Relaxed structures: amorphous Ge32Te56Se12

A learned potential made each cell by melting and quenching, and DFT then relaxed it at 0 K.

A cell of the glass, with its volume free (32 Ge, 12 Se and 56 Te atoms), relaxed in r2SCAN+rVV10:
100
Lattice="15.0425 0 0 0 15.0425 0 0 0 15.0425" pbc="T T T"
Te 12.973 6.974 0.154
Ge 10.444 6.661 0.292
Te 7.691 0.816 0.568
Te 9.014 8.897 0.724
Ge 13.056 1.531 0.813
Ge 5.329 6.317 0.929
Te 10.113 13.181 0.953
Ge 2.52 11.003 1.12
Se 3.929 1.777 1.212
Te 2.837 5.579 1.2
Te 13.693 10.599 1.259
Ge 6.127 2.704 1.43
Ge 12.67 12.949 1.604
Te 2.115 13.822 2.135
Ge 4.898 13.823 2.424
Te 5.052 10.981 2.451
Te 9.836 5.498 2.611
Ge 8.676 11.33 2.682
Ge 8.252 7.562 2.82
Ge 12.571 7.046 2.871
Te 13.573 4.451 3.06
Se 5.956 6.92 3.105
Se 10.187 1.755 3.189
Ge 10.018 14.458 3.303
Ge 12.713 1.641 3.379
Te 0.361 7.81 3.503
Ge 15.034 10.467 3.481
Ge 4.309 1.174 3.647
Te 6.307 2.978 3.969
Te 12.434 13.754 4.129
Ge 1.648 12.263 4.153
Te 10.632 10.506 4.273
Te 7.833 13.512 4.364
Te 1.934 2.17 4.69
Ge 3.798 11.148 4.744
Te 8.401 9.053 4.966
Se 3.646 8.831 5.27
Se 13.776 10.592 5.548
Ge 13.309 4.529 5.663
Ge 14.245 8.279 5.841
Te 0.469 13.371 6.197
Te 12.132 6.804 6.27
Te 8.656 4.783 6.446
Se 4.546 14.686 6.439
Ge 2.188 0.269 6.492
Te 11.605 2.69 6.504
Te 4.096 5.605 6.464
Te 6.679 6.677 6.555
Ge 4.758 12.31 6.728
Te 0.514 3.888 6.876
Te 7.498 11.773 7.323
Te 7.847 1.072 7.541
Ge 2.721 8.979 7.464
Te 11.348 13.828 7.511
Se 0.551 7.969 7.744
Ge 8.951 13.937 8.306
Te 11.47 10.967 8.389
Te 3.073 11.383 8.503
Ge 12.8 2.382 8.825
Te 1.851 1.247 8.946
Te 4.782 3.003 8.874
Te 3.797 7.073 8.873
Te 9.443 4.914 9.132
Te 14.307 0.252 9.208
Te 14.01 4.658 9.287
Te 9.015 7.613 9.382
Ge 6.332 1.076 9.648
Te 7.015 10.483 9.76
Te 11.642 8.424 10.01
Te 4.856 14.062 10.344
Se 11.117 1.818 10.434
Te 14.576 10.013 10.555
Se 8.959 13.85 10.697
Ge 1.183 3.772 10.924
Ge 10.729 10.882 10.98
Ge 6.914 12.697 11.147
Te 3.645 9.211 11.268
Ge 5.399 3.69 11.356
Te 6.264 6.118 11.393
Te 7.372 2.04 11.814
Te 11.984 5.494 11.867
Te 13.08 11.658 12.209
Ge 12.191 2.883 12.31
Te 0.581 5.993 12.35
Ge 1.35 9.87 12.437
Te 14.718 1.934 12.457
Ge 4.378 7.244 12.819
Te 1.61 12.442 12.864
Te 3.456 3.089 12.973
Te 9.531 5.655 13.081
Ge 2.754 5.556 13.629
Te 7.198 12.246 13.707
Se 3.721 11.788 14.142
Te 10.935 2.298 14.492
Se 5.556 8.24 14.612
Te 1.483 8.545 14.644
Te 5.485 14.282 14.73
Te 13.949 14.32 14.911
Te 14.994 3.081 14.993
Se 6.651 4.563 15.027

A cell of the glass, with its volume free (32 Ge, 12 Se and 56 Te atoms), relaxed in r2SCAN+rVV10:
100
Lattice="14.9095 0 0 0 14.9095 0 0 0 14.9095" pbc="T T T"
Ge 6.239 12.23 0.117
Te 14.685 1.816 0.173
Te 6.758 1.418 0.295
Te 12.314 7.887 0.648
Se 6.642 8.106 0.917
Se 1.054 13.601 0.857
Te 2.765 7.751 1.148
Te 11.875 13.528 1.117
Ge 14.115 12.089 1.177
Te 10.216 9.597 1.334
Te 4.101 11.389 1.287
Se 8.302 12.571 1.276
Ge 2.475 3.88 1.431
Ge 11.434 5.528 1.417
Ge 12.493 1.392 1.739
Te 3.166 1.362 1.976
Ge 0.345 5.139 2.137
Ge 4.872 9.063 2.15
Ge 7.616 14.689 2.169
Te 4.64 5.155 2.397
Te 9.108 5.482 2.519
Ge 8.47 8.035 2.472
Ge 1.165 14.681 2.951
Te 6.533 3.171 3.249
Se 14.131 10.938 3.224
Te 12.994 4.46 3.267
Te 0.983 7.41 3.286
Te 9.538 1.075 3.356
Te 5.722 14.047 3.811
Te 13.92 0.669 3.978
Ge 12.486 12.53 4.206
Ge 4.704 1.546 4.252
Se 2.235 13.136 4.362
Ge 10.901 7.667 4.713
Te 5.035 8.778 4.739
Ge 7.667 8.741 4.753
Ge 3.292 5.958 4.94
Te 1.731 3.708 5.164
Te 8.275 11.225 5.157
Te 10.935 10.346 5.363
Te 9.938 14.414 5.676
Te 13.156 7.927 6.193
Te 5.613 4.797 6.258
Te 8.797 7.115 6.403
Ge 3.812 2.619 6.548
Ge 1.137 13.271 6.478
Te 13.545 12.532 6.81
Te 4.82 12.82 7.035
Ge 12.258 0.155 7.068
Te 6.886 0.696 7.243
Te 13.998 3.92 7.324
Te 1.513 7.462 7.301
Te 1.343 0.726 7.393
Te 9.942 3.198 7.412
Te 2.526 11.316 7.541
Ge 4.759 5.703 8.539
Te 3.992 8.192 8.491
Te 10.767 10.3 8.504
Ge 9.025 1.101 8.68
Ge 0.765 5.359 8.703
Ge 12.642 8.3 8.84
Ge 11.875 4.146 8.896
Te 10.566 13.905 8.881
Ge 6.721 12.707 9.15
Ge 5.428 1.537 9.422
Te 2.911 4.082 9.475
Te 10.662 6.421 9.483
Te 6.685 9.928 9.678
Te 14.755 14.867 9.762
Se 6.729 5.471 9.882
Te 4.316 13.934 9.852
Te 14.644 10.574 10.159
Se 14.513 5.883 10.772
Se 11.909 2.785 10.856
Te 9.541 10.568 11.017
Te 7.791 1.498 11.075
Te 1.009 1.917 11.292
Te 1.436 8.858 11.457
Ge 13.977 3.683 11.603
Ge 5.383 9.857 11.947
Te 7.901 13.671 11.9
Te 11.58 7.086 12.103
Te 3.092 11.068 12.073
Ge 5.993 5.504 12.153
Ge 13.664 11.497 12.396
Te 13.949 14.038 12.65
Te 3.711 14.525 12.742
Te 4.774 3.251 12.757
Te 4.439 7.545 12.836
Te 9.029 7.685 12.83
Se 11.327 11.264 13.035
Ge 11.279 13.824 13.321
Se 7.126 10.765 13.356
Te 8.039 5.206 13.644
Te 2.448 4.398 13.665
Ge 6.073 14.307 13.717
Ge 13.592 3.882 14.042
Te 14.873 10.271 14.336
Se 11.255 3.966 14.523
Se 14.646 5.926 14.789

A cell of the glass, with its volume free (32 Ge, 12 Se and 56 Te atoms), relaxed in r2SCAN+rVV10:
100
Lattice="14.7776 0 0 0 14.7776 0 0 0 14.7776" pbc="T T T"
Te 11.016 6.202 0.131
Te 8.029 4.741 0.515
Ge 13.308 7.404 0.535
Ge 9.57 8.431 0.491
Te 10.914 10.71 0.586
Te 10.286 2.324 1.039
Te 4.503 7.585 1.187
Ge 6.301 9.62 1.606
Se 0.108 6.07 1.772
Ge 14.575 10.983 1.898
Ge 14.061 3.815 2.001
Te 3.247 12.455 2.037
Te 7.984 12.993 2.05
Te 12.529 14.514 2.016
Te 4.29 0.23 2.071
Te 7.447 0.897 2.06
Te 1.818 9.396 2.14
Ge 3.145 4.51 2.176
Te 1.405 2.38 2.307
Te 12.599 9.218 2.372
Ge 7.057 5.798 2.864
Te 8.407 8.353 2.877
Ge 13.932 12.76 3.419
Se 5.058 3.405 3.509
Te 4.95 10.531 3.936
Se 12.682 3.564 4
Te 9.053 4.343 4.058
Ge 12.354 1.175 4.175
Ge 10.241 12.812 4.203
Ge 6.781 12.453 4.401
Te 1.274 13.772 4.508
Ge 7.433 1.663 4.722
Te 3.335 6.587 5.083
Te 0.574 6.22 5.229
Te 12.482 11.623 5.235
Te 5.463 14.467 5.262
Te 10.07 0.547 5.399
Ge 0.438 2.967 5.566
Ge 4.291 4.129 5.65
Te 11.93 6.692 5.598
Te 6.195 8.616 5.565
Te 8.607 11.578 5.981
Te 14.136 0.404 6.083
Ge 8.16 4.744 6.459
Te 2.937 2.147 6.782
Ge 13.32 8.72 7.06
Se 6.105 3.822 7.23
Te 2.331 9.352 7.345
Se 8.094 6.925 7.402
Ge 10.468 7.178 7.632
Te 10.232 3.528 7.725
Se 14.2 3.553 7.831
Ge 0.432 5.703 7.801
Se 10.984 9.492 7.772
Te 3.188 13.546 7.988
Te 5.039 9.297 8.078
Te 13.854 11.585 8.489
Ge 1.752 11.503 8.729
Te 7.231 0.69 8.843
Te 2.859 5.657 8.802
Te 11.439 14.441 8.798
Ge 1.835 2.957 9.335
Te 13.694 7.154 9.323
Ge 9.675 1.496 9.437
Ge 10.538 5.55 9.586
Te 7.327 12.851 9.637
Se 7.89 9.604 9.755
Te 0.882 0.083 9.854
Ge 1.866 7.832 10.227
Ge 10.334 10.548 10.154
Te 4.341 2.283 10.567
Ge 3.396 14.341 10.729
Te 12.281 4.074 10.893
Te 8.28 5.493 11.031
Te 13.257 11.566 11.224
Ge 8.676 8.03 11.327
Te 4.106 9.206 11.272
Te 2.113 11.2 11.336
Ge 12.218 13.993 11.277
Se 10.987 8.469 11.439
Te 10.198 2.53 11.824
Te 5.113 6.018 11.761
Te 14.071 0.86 12.112
Ge 6.992 13.025 12.275
Te 0.889 4.098 12.419
Te 2.373 6.553 12.732
Ge 3.048 2.655 12.802
Te 9.298 11.762 12.954
Se 10.525 14.094 12.975
Te 6.866 0.723 13.074
Te 14.511 8.303 13.173
Se 2.467 0.435 13.515
Te 7.591 8.949 13.565
Te 5.025 12.039 13.754
Ge 1.647 10.071 14.141
Ge 5.844 5.978 14.31
Ge 4.701 14.566 14.258
Se 14.734 11.898 14.538
Te 12.599 3.314 14.679
Te 4.621 3.519 14.748

A cell of the glass, with its volume free (32 Ge, 12 Se and 56 Te atoms), relaxed in r2SCAN+rVV10:
100
Lattice="14.9339 0 0 0 14.9339 0 0 0 14.9339" pbc="T T T"
Te 14.039 8.112 0.049
Te 5.032 11.766 0.072
Te 0.625 1.592 0.211
Te 11.341 1.445 0.365
Te 7.992 3.72 0.374
Te 7.532 0.335 0.465
Te 0.374 4.303 0.466
Te 2.898 8.383 0.477
Ge 10.795 10.552 0.63
Te 0.854 12.393 0.604
Ge 5.31 9.322 0.963
Ge 8.428 11.253 1.102
Ge 7.331 6.133 1.209
Se 4.987 5.656 1.618
Te 12.77 4.45 1.9
Se 9.659 13.3 2.308
Te 2.32 13.839 2.441
Te 13.766 6.933 2.543
Te 11.855 10.112 3.025
Te 8.867 6.474 3.231
Te 13.183 14.544 3.315
Te 5.917 9.006 3.577
Se 5.794 12.526 3.563
Se 5.007 1.196 3.772
Te 9.146 2.617 3.777
Ge 4.889 6.62 3.781
Te 3.046 10.168 3.798
Te 0.208 10.694 3.774
Te 9.325 9.425 4.04
Ge 7.959 13.429 3.993
Ge 11.223 12.627 4.332
Ge 7.328 0.897 4.381
Te 2.103 4.352 4.447
Te 2.415 7.104 4.356
Ge 0.616 13.476 4.557
Se 0.878 1.444 5.141
Ge 5.062 14.157 5.17
Ge 13.483 0.969 5.515
Te 6.152 5.085 5.47
Se 12.447 3.112 5.737
Te 8.814 11.687 5.818
Ge 10.28 2.195 6.07
Te 11.806 6.743 6.243
Ge 14.683 9.726 6.191
Ge 3.275 11.028 6.269
Se 3.126 13.45 6.342
Ge 3.812 4.371 6.41
Te 14.516 7.129 6.579
Te 10.372 14.603 6.717
Te 6.827 0.234 6.876
Te 12.523 10.803 7.22
Ge 1.494 1.986 7.393
Se 3.843 2.206 7.446
Te 5.402 10.088 7.357
Se 1.444 10.479 7.696
Te 13.049 14.667 7.783
Te 8.769 3.108 8.019
Ge 11.365 8.596 8.019
Te 8.622 6.129 8.06
Se 0.161 3.836 8.203
Te 3.51 6.112 8.336
Te 8.904 8.993 8.756
Te 1.053 14.814 8.777
Ge 1.85 4.697 9.719
Ge 5.457 11.321 9.701
Te 7.24 13.148 9.78
Te 11.051 3.194 10.09
Ge 10.219 5.759 10.134
Te 12.274 7.478 10.3
Ge 13.957 12.329 10.257
Te 3.119 12.312 10.434
Ge 14.774 1.641 10.51
Te 11.344 11.74 10.45
Te 2.456 2.593 11.249
Te 3.554 8.228 11.249
Te 7.089 2.301 11.321
Te 6.077 9.457 11.368
Se 10.338 0.088 11.489
Te 0.93 6.285 11.565
Ge 10.082 8.721 11.59
Te 14.615 10.195 11.798
Ge 2.253 10.398 12.014
Se 9.059 6.373 12.056
Te 14.447 14.403 12.199
Ge 9.583 2.263 12.338
Te 13.131 3.711 12.273
Ge 7.095 14.323 12.302
Ge 10.609 12.914 12.664
Te 4.321 14.299 12.687
Te 4.828 5.478 12.862
Ge 2.292 4.548 13.202
Te 8.381 11.762 13.263
Ge 6.045 3.278 13.513
Ge 13.37 1.442 13.671
Ge 10.731 3.873 14.176
Te 11.313 8.237 14.381
Ge 2.679 10.821 14.438
Te 7.351 8.269 14.614
Te 12.282 12.506 14.607
Te 4.973 1.17 14.874

A cell of the glass, with its volume free (32 Ge, 12 Se and 56 Te atoms), relaxed in r2SCAN+rVV10:
100
Lattice="14.9727 0 0 0 14.9727 0 0 0 14.9727" pbc="T T T"
Ge 0.192 5.083 0.039
Te 5.249 12.07 0.137
Te 8.481 9.474 0.164
Te 6.44 4.623 0.292
Se 2.551 4.769 0.284
Ge 8.532 2.873 0.554
Te 1.921 14.77 0.595
Ge 11.616 4.121 0.934
Ge 8.945 6.431 1.34
Ge 10.821 9.919 1.302
Te 7.315 0.622 1.493
Ge 6.839 10.765 1.733
Te 0.218 1.676 1.958
Se 11.213 13.764 2.036
Ge 2.36 3.329 2.163
Te 11.472 7.547 2.242
Te 14.426 11.392 2.16
Te 13.902 4.56 2.307
Se 4.267 7.427 2.253
Te 4.144 1.526 2.385
Te 1.48 9.423 2.358
Te 9.78 4.141 2.812
Ge 9.111 14.597 2.983
Ge 10.745 11.686 3.165
Ge 5.652 9.104 3.255
Te 3.709 12.666 3.49
Te 8.122 12.106 3.716
Te 6.327 4.23 3.793
Ge 12.142 0.973 4.026
Ge 4.307 5.839 4.08
Se 2.181 4.672 4.171
Te 7.775 7.968 4.263
Te 0.217 13.085 4.253
Ge 4.345 10.525 4.833
Te 11.174 8.274 4.95
Ge 4.453 2.466 4.965
Te 9.681 0.818 5.182
Ge 12.89 13.857 5.265
Te 13.881 8.546 5.352
Se 11.516 11.874 5.401
Te 6.029 0.304 5.683
Te 11.993 4.784 5.681
Ge 3.756 14.062 5.702
Te 1.786 0.892 5.792
Te 13.571 2.523 5.987
Se 4.486 6.923 6.208
Te 2.216 9.902 6.225
Te 7.896 4.391 6.459
Ge 6.862 6.772 6.464
Te 6.128 10.813 6.74
Ge 13.633 6.452 6.855
Se 0.774 5.549 7.472
Te 13.244 13.99 7.862
Te 2.666 12.885 7.964
Te 3.973 3.773 8.114
Ge 3.952 10.482 8.129
Te 7.403 13.656 8.236
Ge 2.438 1.689 8.25
Ge 12.688 1.572 8.436
Se 7.083 7.924 8.513
Te 10.687 8.75 8.78
Te 7.774 1.351 8.924
Te 9.308 4.456 8.974
Ge 12.911 7.458 8.959
Te 3.874 14.881 9.495
Ge 8.975 6.911 9.629
Te 14.747 9.18 9.598
Te 0.244 2.108 9.727
Ge 0.213 4.775 9.674
Te 9.298 12.254 9.774
Te 3.401 8.694 9.906
Te 13.106 11.3 10.447
Te 12.846 5.432 10.59
Ge 3.988 4.41 10.666
Se 5.845 5.827 11.204
Te 6.743 10.744 11.251
Ge 8.054 0.702 11.394
Te 1.887 5.781 11.389
Te 12.323 14.621 11.498
Ge 9.867 14.022 11.66
Te 11.337 9.774 11.949
Ge 4.359 9.926 12.011
Te 8.636 7.318 12.134
Se 4.495 2.624 12.167
Te 2.977 12.132 12.349
Se 6.055 14.697 12.346
Te 8.774 2.972 12.429
Ge 6.378 4.043 12.716
Ge 6.912 12.602 13.125
Te 0.696 10.864 13.175
Se 14.424 3.569 13.305
Te 14.621 14.269 13.845
Te 3.876 8.104 13.875
Te 9.32 12.96 13.954
Te 14.482 7.403 14.1
Te 10.696 5.887 14.157
Te 12.423 10.845 14.434
Ge 13.863 1.631 14.574
Ge 1.562 8.952 14.74
Te 11.307 1.707 14.892

A cell of the glass, with its volume free (32 Ge, 12 Se and 56 Te atoms), relaxed in r2SCAN+rVV10:
100
Lattice="14.8955 0 0 0 14.8955 0 0 0 14.8955" pbc="T T T"
Se 13.484 1.689 0.055
Te 8.55 3.395 0.116
Te 0.885 5.792 0.088
Ge 14.03 14.217 0.106
Te 3.484 8.361 0.362
Ge 10.182 6.821 0.595
Se 11.65 8.678 0.67
Te 5.973 2.618 0.855
Te 8.754 14.599 0.952
Te 5.223 12.288 1.07
Se 12.366 12.801 1.136
Ge 5.58 9.676 1.172
Te 1.234 13.424 1.447
Ge 13.723 5.212 1.764
Te 2.036 3.108 1.912
Te 5.14 5.005 1.94
Ge 14.305 2.712 2.09
Te 0.278 9.335 2.235
Ge 13.077 7.693 2.306
Ge 14.188 11.848 2.415
Ge 8.984 4.068 2.607
Ge 11.438 0.808 2.773
Te 8.988 6.646 2.896
Se 10.231 11.085 2.984
Ge 8.509 12.844 3.147
Se 6.24 8.848 3.32
Te 3.285 1.118 3.472
Te 11.27 3.416 3.53
Te 13.895 1.04 4.045
Se 3.078 11.172 4.084
Se 7.69 2.916 4.227
Te 0.441 5.27 4.209
Ge 5.703 4.245 4.387
Se 12.156 7.949 4.499
Ge 4.53 9.452 4.865
Ge 11.225 12.081 4.878
Te 10.003 14.459 4.856
Te 13.798 12.278 4.954
Te 5.7 13.617 5.548
Te 3.866 2.792 5.566
Ge 14.11 7.085 5.572
Te 3.039 7.361 5.597
Te 6.416 6.316 5.825
Ge 13.409 3.504 5.957
Ge 3.384 12.558 6.061
Te 0.836 8.897 6.533
Te 1.645 14.449 6.456
Te 9.474 6.744 7.138
Te 10.312 10.937 7.056
Te 10.939 2.558 7.181
Te 5.71 9.831 7.205
Se 13.511 5.802 7.556
Te 7.245 2.878 7.672
Ge 4.726 7.094 7.854
Te 12.734 9.677 7.868
Te 14.879 2.287 7.991
Ge 8.252 12.719 7.987
Ge 9.321 4.353 8.246
Te 5.989 14.283 8.195
Ge 11.741 7.272 8.289
Te 3.242 11.139 8.259
Te 0.75 12.952 8.641
Te 3.489 4.099 8.873
Te 12.203 13.996 8.923
Ge 12.604 1.7 9.047
Te 9.513 14.663 9.434
Ge 5.944 3.727 9.755
Te 8.325 10.624 9.785
Te 2.474 0.469 10.248
Te 6.904 6.024 10.406
Te 14.416 8.085 10.641
Te 9.4 4.493 10.877
Te 11.763 7.158 10.917
Ge 2.466 5.237 11.061
Se 2.947 7.561 11.169
Te 14.864 4.357 11.317
Te 10.57 11.169 11.258
Te 6.478 1.737 11.386
Te 11.842 2.577 11.379
Te 14.275 10.795 11.391
Ge 9.418 13.452 11.845
Ge 3.958 1.683 12.042
Te 5.857 9.512 12.134
Te 3.313 11.568 12.233
Se 7.066 13.255 12.346
Ge 2.015 13.822 12.323
Te 14.233 13.966 12.419
Ge 4.704 7.219 12.915
Ge 13.858 6.348 12.957
Te 3.797 4.166 13.08
Te 10.43 0.336 13.467
Te 8.451 7.123 13.602
Ge 1.233 3.228 13.871
Te 14.745 10.008 14.047
Te 3.288 0.327 14.17
Ge 7.286 9.291 14.307
Ge 7.422 12.708 14.641
Te 11.602 4.798 14.684
Ge 2.337 10.87 14.696
Se 8.948 10.891 14.772
